Relaxed structures from a DFT study of the etch step (*O)3Si(CH3) + HF(g) + HF(g) → (*O)3SiF + CH4(g) + HF(g) (HF replacing CH3, with a second HF as the proton's relay) on amorphous SiO2 with 4.1 Si-CH3 per nm²

They can include metastable forms, forms that only their symmetry keeps from distorting, and reference structures, such as a clean host or a free molecule. Many lattices were held, and may come from another functional. Learned potentials proposed many of the starting structures, and made any amorphous part.

A slab (6 C, 2 F, 26 H, 54 O and 29 Si atoms), relaxed in r2SCAN+rVV10 with the first 34 atoms held:
117
Lattice="12.0481 0 0 -0.1842 12.0409 0 0 0 27.5" pbc="T T F"
H 6.495 8.504 6
H 1.397 2.37 6.221
H 5.891 4.253 6.189
H 11.44 11.547 6.235
O 0.269 11.591 6.618
O 0.771 2.226 6.933
O 8.161 3.645 7.092
H 10.633 4.226 7.212
Si 6.606 3.958 7.436
Si 6.571 8.685 7.449
Si 0.771 0.764 7.654
O 7.192 10.182 7.743
H 2.94 4.14 7.884
Si 9.444 3.98 8.027
O 5.941 2.668 8.148
O 7.549 7.546 8.092
O 5.076 8.57 8.086
O 2.237 0.405 8.21
O 6.488 5.182 8.481
O 9.145 0.083 8.704
O 11.695 0.874 8.784
O 9.067 5.368 8.81
O 3.884 10.753 8.875
O 9.703 2.679 8.951
Si 7.654 6.183 8.968
Si 7.948 10.878 9
Si 3.326 0.06 9.347
Si 10.2 1.178 9.301
Si 4.285 9.267 9.312
O 8.806 9.659 9.647
O 2.968 8.441 9.835
O 6.863 11.426 10.101
O 5.329 9.28 10.562
O 2.308 11.819 10.685
Si 2.999 4.306 9.335
O 2.987 5.9 9.478
O 4.468 1.165 9.659
Si 5.355 2.518 9.665
O 4.369 3.748 9.988
O 1.782 3.628 10.171
O 7.332 6.454 10.529
Si 2.849 7.03 10.595
O 6.517 2.618 10.808
O 10.333 1.087 10.902
Si 9.228 9.486 11.203
O 1.42 6.816 11.339
O 10.707 10.052 11.435
O 11.711 3.277 11.578
O 4.148 7.027 11.583
Si 1.283 3.342 11.689
O 9.049 7.974 11.713
Si 7.106 11.45 11.712
O 9.017 3.145 11.813
Si 10.443 2.339 11.93
Si 4.981 8.398 11.916
Si 7.575 2.404 12.016
Si 7.707 7.093 11.963
Si 2.031 0.321 12.134
O 7.924 0.835 12.075
O 8.206 10.352 12.093
O 1.978 1.957 12.217
O 0.344 11.86 12.367
O 6.425 7.963 12.513
O 1.661 4.597 12.684
O 5.885 11.209 12.742
Si 1.173 6.159 12.81
O 3.966 9.249 12.845
Si 11.453 10.617 12.752
O 8.062 6 13.078
O 0.322 9.364 13.203
O 2.807 11.671 13.247
O 10.733 1.788 13.407
O 7.05 2.727 13.526
O 11.725 6.2 13.453
O 1.957 7.211 13.795
O 10.396 11.209 13.85
Si 3.39 10.31 13.932
H 10.376 4.324 14.193
H 8.886 3.474 14.301
Si 1.166 8.557 14.328
Si 6.01 11.171 14.405
Si 10.335 0.666 14.509
Si 8.566 5.874 14.634
H 7.156 9.074 14.703
H 8.341 10.37 14.717
C 9.452 4.26 14.771
O 6.221 0.66 14.914
O 8.781 1.017 14.883
Si 7.347 1.803 14.87
O 2.269 9.593 14.862
O 4.578 10.648 14.946
Si 11.327 6.656 15.011
O 9.736 6.979 14.995
C 7.342 10.094 15.046
O 0.074 8.041 15.397
H 6.279 5.514 15.467
H 6.77 7.198 15.632
H 0.417 0.685 15.672
C 7.114 6.166 15.738
H 9.715 3.972 15.789
H 11.969 4.393 15.863
C 11.421 0.804 15.979
H 7.319 10.11 16.14
C 11.93 5.413 16.246
C 7.036 2.774 16.414
H 6.04 3.221 16.353
H 11.321 1.77 16.48
H 0.894 5.702 16.543
H 7.724 3.594 16.626
H 11.196 0.015 16.701
H 7.355 6.011 16.793
H 6.977 2.056 17.243
H 11.316 5.416 17.151
H 8.671 2.527 17.735
F 8.667 11.691 17.84
H 9.181 0.499 18.047
F 9.418 2.211 18.201

A slab (6 C, 2 F, 26 H, 54 O and 29 Si atoms), relaxed in r2SCAN+rVV10 with the first 34 atoms held:
117
Lattice="12.0481 0 0 -0.1842 12.0409 0 0 0 27.5" pbc="T T F"
H 6.495 8.504 6
H 1.397 2.37 6.221
H 5.891 4.253 6.189
H 11.44 11.547 6.235
O 0.269 11.591 6.618
O 0.771 2.226 6.933
O 8.161 3.645 7.092
H 10.633 4.226 7.212
Si 6.606 3.958 7.436
Si 6.571 8.685 7.449
Si 0.771 0.764 7.654
O 7.192 10.182 7.743
H 2.94 4.14 7.884
Si 9.444 3.98 8.027
O 5.941 2.668 8.148
O 7.549 7.546 8.092
O 5.076 8.57 8.086
O 2.237 0.405 8.21
O 6.488 5.182 8.481
O 9.145 0.083 8.704
O 11.695 0.874 8.784
O 9.067 5.368 8.81
O 3.884 10.753 8.875
O 9.703 2.679 8.951
Si 7.654 6.183 8.968
Si 7.948 10.878 9
Si 3.326 0.06 9.347
Si 10.2 1.178 9.301
Si 4.285 9.267 9.312
O 8.806 9.659 9.647
O 2.968 8.441 9.835
O 6.863 11.426 10.101
O 5.329 9.28 10.562
O 2.308 11.819 10.685
Si 3 4.309 9.334
O 2.99 5.902 9.486
O 4.469 1.165 9.66
Si 5.352 2.519 9.66
O 4.37 3.749 9.988
O 1.784 3.624 10.163
O 7.331 6.45 10.529
Si 2.843 7.034 10.601
O 6.523 2.621 10.794
O 10.342 1.084 10.899
Si 9.214 9.479 11.208
O 1.412 6.825 11.338
O 10.69 10.048 11.446
O 11.714 3.281 11.566
O 4.137 7.037 11.595
Si 1.285 3.346 11.682
O 9.042 7.967 11.718
Si 7.105 11.458 11.713
O 9.032 3.147 11.8
Si 10.456 2.336 11.923
Si 4.984 8.4 11.921
O 7.952 0.839 12.045
Si 7.594 2.404 11.983
Si 7.704 7.077 11.971
Si 2.021 0.323 12.128
O 8.184 10.342 12.098
O 1.971 1.957 12.211
O 0.333 11.861 12.345
O 6.425 7.957 12.513
O 1.656 4.603 12.671
Si 11.462 10.609 12.748
Si 1.164 6.162 12.809
O 5.891 11.282 12.768
O 3.997 9.271 12.864
O 8.052 5.977 13.078
O 0.348 9.365 13.183
O 2.787 11.672 13.247
O 10.756 1.777 13.396
O 11.716 6.205 13.445
O 7.059 2.71 13.497
O 1.955 7.205 13.797
Si 3.381 10.321 13.94
O 10.427 11.199 13.87
H 4.277 4.05 14.051
H 8.962 3.44 14.22
H 10.446 4.299 14.201
H 4 2.306 14.284
Si 1.163 8.551 14.326
Si 5.993 11.209 14.431
Si 10.366 0.662 14.505
Si 8.573 5.805 14.631
C 9.499 4.216 14.737
H 7.078 9.074 14.722
H 8.305 10.334 14.699
O 8.79 0.976 14.837
Si 7.393 1.779 14.798
C 3.934 3.288 14.752
O 2.271 9.583 14.865
O 6.246 0.691 14.994
H 2.898 3.492 15.024
Si 11.31 6.648 15.01
O 9.714 6.948 14.992
O 4.551 10.711 14.958
C 7.304 10.092 15.051
O 0.048 8.049 15.377
H 6.341 5.269 15.478
H 4.554 3.302 15.649
H 6.704 6.983 15.713
H 0.383 0.769 15.804
H 9.705 3.909 15.763
H 0.005 4.414 15.829
C 7.127 5.975 15.759
C 11.363 0.846 16.029
F 7.312 2.746 16.065
H 7.297 10.107 16.145
C 11.924 5.414 16.245
H 11.176 1.809 16.512
H 0.845 5.755 16.618
H 11.118 0.058 16.747
H 7.411 5.776 16.796
H 11.251 5.33 17.103
H 8.423 3.032 17.394
F 9.146 3.223 17.95

A slab (6 C, 2 F, 26 H, 54 O and 29 Si atoms), relaxed in r2SCAN+rVV10 with the first 34 atoms held:
117
Lattice="12.0481 0 0 -0.1842 12.0409 0 0 0 27.5" pbc="T T F"
H 6.495 8.504 6
H 1.397 2.37 6.221
H 5.891 4.253 6.189
H 11.44 11.547 6.235
O 0.269 11.591 6.618
O 0.771 2.226 6.933
O 8.161 3.645 7.092
H 10.633 4.226 7.212
Si 6.606 3.958 7.436
Si 6.571 8.685 7.449
Si 0.771 0.764 7.654
O 7.192 10.182 7.743
H 2.94 4.14 7.884
Si 9.444 3.98 8.027
O 5.941 2.668 8.148
O 7.549 7.546 8.092
O 5.076 8.57 8.086
O 2.237 0.405 8.21
O 6.488 5.182 8.481
O 9.145 0.083 8.704
O 11.695 0.874 8.784
O 9.067 5.368 8.81
O 3.884 10.753 8.875
O 9.703 2.679 8.951
Si 7.654 6.183 8.968
Si 7.948 10.878 9
Si 3.326 0.06 9.347
Si 10.2 1.178 9.301
Si 4.285 9.267 9.312
O 8.806 9.659 9.647
O 2.968 8.441 9.835
O 6.863 11.426 10.101
O 5.329 9.28 10.562
O 2.308 11.819 10.685
Si 2.985 4.308 9.334
O 2.993 5.903 9.477
O 4.475 1.16 9.659
Si 5.349 2.522 9.664
O 4.351 3.74 9.988
O 1.755 3.651 10.164
O 7.332 6.46 10.527
Si 2.849 7.031 10.595
O 6.513 2.639 10.806
O 10.335 1.087 10.902
Si 9.23 9.491 11.204
O 1.421 6.825 11.339
O 10.709 10.057 11.435
O 11.716 3.262 11.617
O 4.146 7.032 11.586
Si 1.289 3.345 11.693
O 9.05 7.98 11.718
Si 7.115 11.463 11.705
O 9.024 3.147 11.823
Si 10.444 2.325 11.948
Si 4.987 8.396 11.916
O 7.926 0.851 12.048
Si 7.576 2.419 12.009
Si 7.713 7.09 11.963
Si 2.032 0.332 12.13
O 8.208 10.361 12.095
O 2.01 1.961 12.17
O 0.343 11.873 12.367
O 6.431 7.962 12.515
O 1.677 4.605 12.675
Si 11.468 10.617 12.747
O 5.894 11.244 12.746
Si 1.18 6.159 12.809
O 3.992 9.257 12.86
O 8.074 5.984 13.062
O 0.352 9.368 13.18
O 2.81 11.675 13.243
O 10.705 1.753 13.424
O 11.729 6.205 13.443
O 7.039 2.727 13.522
O 1.962 7.21 13.797
Si 3.381 10.314 13.93
O 10.415 11.178 13.865
H 10.423 4.31 14.156
H 8.951 3.427 14.281
Si 1.167 8.555 14.32
Si 5.996 11.189 14.397
Si 10.293 0.628 14.513
Si 8.583 5.828 14.614
C 9.502 4.232 14.738
H 8.313 10.319 14.67
O 8.7 0.91 14.796
H 7.067 9.083 14.771
O 6.156 0.701 14.931
Si 7.353 1.824 14.873
O 2.272 9.588 14.864
O 4.564 10.685 14.948
Si 11.33 6.649 15.004
O 9.733 6.952 14.994
F 1.72 2.271 15.057
C 7.318 10.109 15.054
H 2.595 2.038 15.316
H 6.31 5.389 15.432
O 0.058 8.052 15.378
H 4.784 1.212 15.514
H 6.734 7.093 15.585
C 7.116 6.075 15.706
H 9.773 3.958 15.757
H 0.032 4.412 15.831
H 0.232 0.638 15.94
F 4.037 1.638 15.951
C 11.208 0.779 16.092
H 7.33 10.168 16.146
C 11.951 5.416 16.238
C 7.157 2.743 16.45
H 11.068 1.767 16.539
H 6.15 3.164 16.506
H 7.874 3.537 16.63
H 0.879 5.758 16.592
H 10.852 0.027 16.801
H 7.348 5.933 16.765
H 11.294 5.355 17.111
H 7.245 2.01 17.259

A slab (6 C, 2 F, 26 H, 54 O and 29 Si atoms), relaxed in r2SCAN+rVV10 with the first 34 atoms held:
117
Lattice="12.0481 0 0 -0.1842 12.0409 0 0 0 27.5" pbc="T T F"
H 6.495 8.504 6
H 1.397 2.37 6.221
H 5.891 4.253 6.189
H 11.44 11.547 6.235
O 0.269 11.591 6.618
O 0.771 2.226 6.933
O 8.161 3.645 7.092
H 10.633 4.226 7.212
Si 6.606 3.958 7.436
Si 6.571 8.685 7.449
Si 0.771 0.764 7.654
O 7.192 10.182 7.743
H 2.94 4.14 7.884
Si 9.444 3.98 8.027
O 5.941 2.668 8.148
O 7.549 7.546 8.092
O 5.076 8.57 8.086
O 2.237 0.405 8.21
O 6.488 5.182 8.481
O 9.145 0.083 8.704
O 11.695 0.874 8.784
O 9.067 5.368 8.81
O 3.884 10.753 8.875
O 9.703 2.679 8.951
Si 7.654 6.183 8.968
Si 7.948 10.878 9
Si 3.326 0.06 9.347
Si 10.2 1.178 9.301
Si 4.285 9.267 9.312
O 8.806 9.659 9.647
O 2.968 8.441 9.835
O 6.863 11.426 10.101
O 5.329 9.28 10.562
O 2.308 11.819 10.685
Si 2.984 4.309 9.334
O 2.997 5.905 9.477
O 4.476 1.159 9.659
Si 5.349 2.522 9.663
O 4.349 3.738 9.988
O 1.752 3.656 10.164
O 7.333 6.461 10.527
Si 2.85 7.031 10.595
O 6.514 2.643 10.803
O 10.334 1.087 10.903
Si 9.231 9.493 11.204
O 1.422 6.823 11.338
O 10.709 10.059 11.434
O 11.716 3.261 11.62
O 4.147 7.031 11.588
Si 1.289 3.346 11.693
O 9.051 7.983 11.72
Si 7.115 11.465 11.705
O 9.025 3.148 11.824
Si 10.444 2.323 11.95
Si 4.987 8.396 11.916
O 7.922 0.854 12.045
Si 7.575 2.422 12.007
Si 7.714 7.091 11.963
Si 2.031 0.333 12.13
O 8.209 10.365 12.095
O 2.013 1.963 12.166
O 0.342 11.876 12.365
O 6.432 7.963 12.515
O 1.674 4.605 12.677
Si 11.468 10.619 12.746
O 5.894 11.244 12.745
Si 1.178 6.16 12.808
O 3.993 9.257 12.861
O 8.078 5.985 13.061
O 0.351 9.37 13.18
O 2.81 11.675 13.242
O 10.703 1.752 13.427
O 11.726 6.207 13.441
O 7.034 2.733 13.517
O 1.96 7.21 13.797
Si 3.379 10.314 13.93
O 10.413 11.179 13.864
H 10.418 4.308 14.158
H 8.951 3.421 14.293
Si 1.165 8.556 14.32
Si 5.992 11.193 14.396
Si 10.283 0.626 14.513
Si 8.582 5.827 14.614
C 9.499 4.231 14.743
H 8.309 10.32 14.661
O 8.687 0.908 14.783
H 7.059 9.09 14.783
O 6.146 0.707 14.925
Si 7.345 1.828 14.867
O 2.272 9.587 14.865
O 4.562 10.685 14.948
F 1.703 2.162 15.048
Si 11.332 6.647 15.004
O 9.735 6.946 15.001
C 7.317 10.117 15.055
H 2.59 1.974 15.31
H 6.298 5.404 15.408
O 0.056 8.053 15.377
H 4.787 1.224 15.506
H 6.737 7.1 15.584
C 7.108 6.078 15.698
H 9.774 3.964 15.763
H 0.019 4.404 15.834
F 4.043 1.663 15.938
H 0.194 0.644 15.982
C 11.167 0.773 16.108
H 7.337 10.185 16.146
C -0.081 5.415 16.232
C 7.153 2.744 16.446
H 6.154 3.185 16.496
H 11.003 1.755 16.561
H 7.885 3.522 16.637
H 0.911 5.744 16.554
H 10.8 0.011 16.802
H 7.33 5.923 16.756
H 11.335 5.376 17.124
H 7.218 2.005 17.251

A slab (6 C, 2 F, 26 H, 54 O and 29 Si atoms), relaxed in r2SCAN+rVV10 with the first 34 atoms held:
117
Lattice="12.0481 0 0 -0.1842 12.0409 0 0 0 27.5" pbc="T T F"
H 6.495 8.504 6
H 1.397 2.37 6.221
H 5.891 4.253 6.189
H 11.44 11.547 6.235
O 0.269 11.591 6.618
O 0.771 2.226 6.933
O 8.161 3.645 7.092
H 10.633 4.226 7.212
Si 6.606 3.958 7.436
Si 6.571 8.685 7.449
Si 0.771 0.764 7.654
O 7.192 10.182 7.743
H 2.94 4.14 7.884
Si 9.444 3.98 8.027
O 5.941 2.668 8.148
O 7.549 7.546 8.092
O 5.076 8.57 8.086
O 2.237 0.405 8.21
O 6.488 5.182 8.481
O 9.145 0.083 8.704
O 11.695 0.874 8.784
O 9.067 5.368 8.81
O 3.884 10.753 8.875
O 9.703 2.679 8.951
Si 7.654 6.183 8.968
Si 7.948 10.878 9
Si 3.326 0.06 9.347
Si 10.2 1.178 9.301
Si 4.285 9.267 9.312
O 8.806 9.659 9.647
O 2.968 8.441 9.835
O 6.863 11.426 10.101
O 5.329 9.28 10.562
O 2.308 11.819 10.685
Si 3 4.308 9.335
O 2.966 5.903 9.477
O 4.465 1.17 9.665
Si 5.354 2.527 9.669
O 4.385 3.771 9.956
O 1.797 3.621 10.187
O 7.33 6.456 10.527
Si 2.847 7.03 10.597
O 6.527 2.622 10.804
O 10.326 1.077 10.902
Si 9.226 9.482 11.202
O 1.424 6.826 11.356
O 10.709 10.032 11.438
O 11.71 3.262 11.579
O 4.148 7.028 11.581
Si 1.286 3.337 11.7
O 9.045 7.974 11.718
Si 7.114 11.459 11.706
O 9.021 3.144 11.815
Si 10.44 2.329 11.927
Si 4.987 8.39 11.913
Si 7.572 2.415 12.021
Si 7.709 7.083 11.963
Si 2.022 0.316 12.13
O 7.919 0.843 12.076
O 8.211 10.36 12.095
O 1.947 1.942 12.235
O 0.338 11.842 12.358
O 6.431 7.958 12.516
O 1.618 4.595 12.704
Si 11.468 10.59 12.748
O 5.889 11.222 12.74
F 4.361 3.439 12.79
Si 1.164 6.16 12.819
O 3.992 9.242 12.867
O 8.079 5.984 13.066
O 0.352 9.347 13.192
O 2.797 11.654 13.24
O 10.716 1.758 13.404
O 11.709 6.234 13.448
O 7.094 2.721 13.555
H 4.181 2.964 13.582
O 1.956 7.192 13.822
Si 3.382 10.303 13.931
O 10.425 11.168 13.87
H 10.425 4.324 14.167
H 8.955 3.441 14.276
Si 1.17 8.545 14.337
Si 6.002 11.176 14.39
Si 10.338 0.63 14.499
Si 8.576 5.832 14.62
C 9.503 4.24 14.745
H 7.083 9.07 14.749
H 8.318 10.319 14.673
O 6.2 0.689 14.913
O 8.764 0.907 14.858
Si 7.403 1.807 14.894
F 4.042 2.033 14.947
O 2.278 9.579 14.874
O 4.564 10.693 14.945
H 4.793 1.429 14.954
Si 11.317 6.664 15.011
O 9.72 6.96 15.015
C 7.322 10.094 15.047
H 6.301 5.376 15.408
O 0.055 8.057 15.4
H 6.708 7.081 15.576
C 7.098 6.066 15.699
H 0.383 0.739 15.759
H 9.765 3.96 15.765
H -0.014 4.411 15.823
C 11.368 0.825 16.007
H 7.325 10.141 16.14
C 11.948 5.418 16.232
H 11.208 1.8 16.474
C 7.168 2.712 16.475
H 6.157 3.126 16.506
H 0.894 5.737 16.556
H 11.135 0.051 16.743
H 7.872 3.515 16.673
H 7.319 5.922 16.759
H 11.315 5.373 17.124
H 7.246 1.977 17.282

A slab (6 C, 2 F, 26 H, 54 O and 29 Si atoms), relaxed in r2SCAN+rVV10 with the first 34 atoms held:
117
Lattice="12.0481 0 0 -0.1842 12.0409 0 0 0 27.5" pbc="T T F"
H 6.495 8.504 6
H 1.397 2.37 6.221
H 5.891 4.253 6.189
H 11.44 11.547 6.235
O 0.269 11.591 6.618
O 0.771 2.226 6.933
O 8.161 3.645 7.092
H 10.633 4.226 7.212
Si 6.606 3.958 7.436
Si 6.571 8.685 7.449
Si 0.771 0.764 7.654
O 7.192 10.182 7.743
H 2.94 4.14 7.884
Si 9.444 3.98 8.027
O 5.941 2.668 8.148
O 7.549 7.546 8.092
O 5.076 8.57 8.086
O 2.237 0.405 8.21
O 6.488 5.182 8.481
O 9.145 0.083 8.704
O 11.695 0.874 8.784
O 9.067 5.368 8.81
O 3.884 10.753 8.875
O 9.703 2.679 8.951
Si 7.654 6.183 8.968
Si 7.948 10.878 9
Si 3.326 0.06 9.347
Si 10.2 1.178 9.301
Si 4.285 9.267 9.312
O 8.806 9.659 9.647
O 2.968 8.441 9.835
O 6.863 11.426 10.101
O 5.329 9.28 10.562
O 2.308 11.819 10.685
Si 2.995 4.304 9.335
O 2.986 5.899 9.48
O 4.469 1.164 9.66
Si 5.357 2.52 9.668
O 4.365 3.746 9.987
O 1.777 3.629 10.171
O 7.331 6.456 10.527
Si 2.849 7.03 10.595
O 6.513 2.625 10.816
O 10.331 1.083 10.902
Si 9.227 9.487 11.204
O 1.422 6.821 11.342
O 10.706 10.049 11.444
O 11.708 3.268 11.587
O 4.147 7.029 11.584
Si 1.279 3.342 11.69
O 9.053 7.974 11.712
Si 7.105 11.454 11.709
O 9.016 3.138 11.823
Si 10.439 2.328 11.939
Si 4.995 8.39 11.912
Si 7.568 2.409 12.034
Si 7.718 7.083 11.962
Si 2.024 0.325 12.128
O 7.915 0.838 12.069
O 8.201 10.353 12.093
O 1.979 1.958 12.217
O 0.34 11.863 12.362
O 6.435 7.955 12.512
O 1.658 4.599 12.683
O 5.877 11.212 12.738
Si 1.173 6.161 12.812
Si 11.457 10.615 12.757
O 3.998 9.246 12.863
O 8.08 5.982 13.063
O 0.349 9.373 13.199
O 2.803 11.665 13.239
O 10.738 1.765 13.411
O 11.725 6.212 13.447
O 7.047 2.729 13.542
O 1.961 7.21 13.798
Si 3.378 10.305 13.913
O 10.413 11.194 13.87
H 10.412 4.312 14.171
H 8.928 3.445 14.285
Si 1.166 8.553 14.331
Si 6.025 11.202 14.39
Si 10.312 0.653 14.515
Si 8.576 5.836 14.623
C 9.488 4.238 14.749
H 7.09 9.066 14.727
H 8.318 10.323 14.678
O 8.744 0.962 14.831
O 6.195 0.678 14.913
Si 7.344 1.816 14.907
O 2.282 9.585 14.867
O 4.565 10.679 14.949
Si 11.323 6.652 15.01
O 9.73 6.961 14.996
C 7.319 10.088 15.04
H 6.308 5.393 15.436
O 0.064 8.046 15.391
H 6.713 7.105 15.563
C 7.104 6.093 15.702
H 0.334 0.68 15.823
H 9.744 3.955 15.77
H -0.033 4.399 15.836
C 11.319 0.82 16.039
H 7.316 10.139 16.133
C 11.943 5.411 16.236
H 11.19 1.806 16.494
C 7.133 2.744 16.472
H 6.11 3.129 16.524
H 4.292 11.071 16.459
H 7.819 3.566 16.646
H 0.894 5.721 16.557
H 11.026 0.07 16.778
H 7.334 5.97 16.764
H 11.313 5.38 17.129
H 7.246 2.01 17.276
F 4.257 11.335 17.382
H 5.784 11.654 17.815
F 6.711 11.786 17.937

A slab (5 C, 1 F, 21 H, 54 O and 29 Si atoms), relaxed in r2SCAN+rVV10 with the first 34 atoms held:
110
Lattice="12.0481 0 0 -0.1842 12.0409 0 0 0 27.5" pbc="T T F"
H 6.495 8.504 6
H 1.397 2.37 6.221
H 5.891 4.253 6.189
H 11.44 11.547 6.235
O 0.269 11.591 6.618
O 0.771 2.226 6.933
O 8.161 3.645 7.092
H 10.633 4.226 7.212
Si 6.606 3.958 7.436
Si 6.571 8.685 7.449
Si 0.771 0.764 7.654
O 7.192 10.182 7.743
H 2.94 4.14 7.884
Si 9.444 3.98 8.027
O 5.941 2.668 8.148
O 7.549 7.546 8.092
O 5.076 8.57 8.086
O 2.237 0.405 8.21
O 6.488 5.182 8.481
O 9.145 0.083 8.704
O 11.695 0.874 8.784
O 9.067 5.368 8.81
O 3.884 10.753 8.875
O 9.703 2.679 8.951
Si 7.654 6.183 8.968
Si 7.948 10.878 9
Si 3.326 0.06 9.347
Si 10.2 1.178 9.301
Si 4.285 9.267 9.312
O 8.806 9.659 9.647
O 2.968 8.441 9.835
O 6.863 11.426 10.101
O 5.329 9.28 10.562
O 2.308 11.819 10.685
Si 3.004 4.308 9.334
O 2.995 5.902 9.483
O 4.469 1.165 9.66
Si 5.355 2.518 9.662
O 4.373 3.749 9.988
O 1.789 3.627 10.168
O 7.332 6.448 10.53
Si 2.847 7.033 10.598
O 6.525 2.617 10.795
O 10.348 1.089 10.899
Si 9.215 9.478 11.206
O 1.416 6.816 11.337
O 10.693 10.044 11.44
O 11.717 3.287 11.571
O 4.138 7.038 11.595
Si 1.289 3.346 11.686
O 9.045 7.965 11.716
Si 7.109 11.46 11.713
O 9.032 3.149 11.803
Si 10.458 2.341 11.923
Si 4.986 8.4 11.921
O 7.965 0.837 12.037
Si 7.595 2.4 11.988
Si 7.707 7.077 11.971
Si 2.021 0.322 12.128
O 8.184 10.338 12.097
O 1.973 1.956 12.216
O 0.333 11.859 12.344
O 6.427 7.956 12.513
O 1.667 4.599 12.681
Si 11.461 10.607 12.742
Si 1.171 6.158 12.809
O 5.895 11.29 12.769
O 4.002 9.269 12.867
O 8.058 5.982 13.082
O 0.346 9.364 13.186
O 2.785 11.668 13.247
O 10.758 1.78 13.396
O 11.722 6.199 13.445
O 7.058 2.699 13.498
O 1.958 7.206 13.794
Si 3.386 10.321 13.94
O 10.419 11.195 13.858
H 8.941 3.462 14.199
H 10.445 4.286 14.266
Si 1.166 8.552 14.324
Si 5.995 11.221 14.434
Si 10.361 0.658 14.494
Si 8.569 5.816 14.638
H 7.065 9.076 14.716
H 8.301 10.327 14.701
O 8.794 0.974 14.839
Si 7.397 1.794 14.824
C 9.473 4.214 14.756
O 2.274 9.582 14.865
O 6.25 0.697 15.004
Si 11.317 6.646 15.005
O 9.723 6.947 15
O 4.552 10.717 14.959
C 7.298 10.09 15.05
O 0.056 8.044 15.379
H 6.334 5.309 15.49
H 6.709 7.025 15.7
H 0.407 0.69 15.751
H 9.615 3.879 15.784
C 7.122 6.015 15.762
H -0.053 4.395 15.855
C 11.397 0.818 15.999
F 7.323 2.763 16.065
H 7.288 10.101 16.144
C 11.939 5.413 16.24
H 11.272 1.797 16.469
H 0.896 5.715 16.547
H 11.135 0.052 16.734
H 7.4 5.824 16.802
H 11.314 5.402 17.138

A slab (5 C, 1 F, 21 H, 54 O and 29 Si atoms), relaxed in r2SCAN+rVV10 with the first 34 atoms held:
110
Lattice="12.0481 0 0 -0.1842 12.0409 0 0 0 27.5" pbc="T T F"
H 6.495 8.504 6
H 1.397 2.37 6.221
H 5.891 4.253 6.189
H 11.44 11.547 6.235
O 0.269 11.591 6.618
O 0.771 2.226 6.933
O 8.161 3.645 7.092
H 10.633 4.226 7.212
Si 6.606 3.958 7.436
Si 6.571 8.685 7.449
Si 0.771 0.764 7.654
O 7.192 10.182 7.743
H 2.94 4.14 7.884
Si 9.444 3.98 8.027
O 5.941 2.668 8.148
O 7.549 7.546 8.092
O 5.076 8.57 8.086
O 2.237 0.405 8.21
O 6.488 5.182 8.481
O 9.145 0.083 8.704
O 11.695 0.874 8.784
O 9.067 5.368 8.81
O 3.884 10.753 8.875
O 9.703 2.679 8.951
Si 7.654 6.183 8.968
Si 7.948 10.878 9
Si 3.326 0.06 9.347
Si 10.2 1.178 9.301
Si 4.285 9.267 9.312
O 8.806 9.659 9.647
O 2.968 8.441 9.835
O 6.863 11.426 10.101
O 5.329 9.28 10.562
O 2.308 11.819 10.685
Si 3.003 4.308 9.334
O 2.995 5.902 9.481
O 4.469 1.165 9.66
Si 5.354 2.518 9.661
O 4.372 3.748 9.988
O 1.787 3.627 10.168
O 7.333 6.448 10.53
Si 2.847 7.032 10.597
O 6.527 2.62 10.791
O 10.348 1.089 10.9
Si 9.214 9.479 11.207
O 1.417 6.816 11.335
O 10.691 10.048 11.443
O 11.719 3.284 11.577
O 4.139 7.036 11.593
Si 1.291 3.344 11.687
O 9.045 7.967 11.718
Si 7.107 11.461 11.713
O 9.034 3.149 11.804
Si 10.458 2.339 11.926
Si 4.986 8.399 11.92
O 7.963 0.839 12.035
Si 7.594 2.403 11.986
Si 7.707 7.076 11.971
Si 2.023 0.321 12.129
O 8.182 10.34 12.098
O 1.977 1.956 12.216
O 0.333 11.861 12.346
O 6.427 7.955 12.513
O 1.669 4.598 12.681
Si 11.46 10.61 12.745
Si 1.171 6.157 12.806
O 5.892 11.292 12.768
O 4.001 9.267 12.865
O 8.058 5.98 13.082
O 0.346 9.366 13.185
O 2.786 11.665 13.247
O 10.755 1.777 13.4
O 11.721 6.197 13.44
O 7.05 2.706 13.492
O 1.957 7.206 13.792
Si 3.385 10.318 13.94
O 10.421 11.196 13.864
H 8.945 3.454 14.204
H 10.449 4.28 14.267
Si 1.165 8.551 14.323
Si 5.991 11.226 14.432
Si 10.347 0.658 14.498
Si 8.571 5.81 14.637
H 7.069 9.087 14.717
H 8.302 10.34 14.704
O 8.776 0.972 14.826
Si 7.383 1.798 14.818
C 9.477 4.21 14.757
O 2.274 9.58 14.865
O 6.233 0.704 14.997
Si 11.319 6.643 15.001
O 9.724 6.942 14.999
O 4.554 10.711 14.958
C 7.299 10.102 15.052
O 0.054 8.042 15.376
H 6.341 5.292 15.496
H 6.704 7.012 15.697
H 0.364 0.699 15.806
H 9.618 3.879 15.787
H -0.043 4.392 15.849
C 7.125 6.005 15.763
C 11.348 0.828 16.025
F 7.315 2.766 16.06
H 7.287 10.111 16.146
C 11.946 5.41 16.233
H 11.209 1.811 16.482
H 0.901 5.716 16.542
H 11.066 0.068 16.759
H 7.407 5.822 16.803
H 11.32 5.397 17.13
